Relaxed crystal structures

Cu2ZnSiS4 (I-42m), relaxed in r2SCAN+rVV10:
{"group": "I-42m", "cell": {"a": 5.205, "c": 10.444}, "sites": [["Cu", "4d", 0, 0.5, 0.25], ["Zn", "2a", 0, 0, 0], ["Si", "2b", 0, 0, 0.5], ["S", "8i", 0.2336, 0.2336, 0.377]]}

Li2ZnSiS4 (I-42m), relaxed in r2SCAN+rVV10:
{"group": "I-42m", "cell": {"a": 5.191, "c": 11.186}, "sites": [["Li", "4d", 0, 0.5, 0.25], ["Zn", "2a", 0, 0, 0], ["Si", "2b", 0, 0, 0.5], ["S", "8i", 0.2316, 0.2316, 0.3847]]}
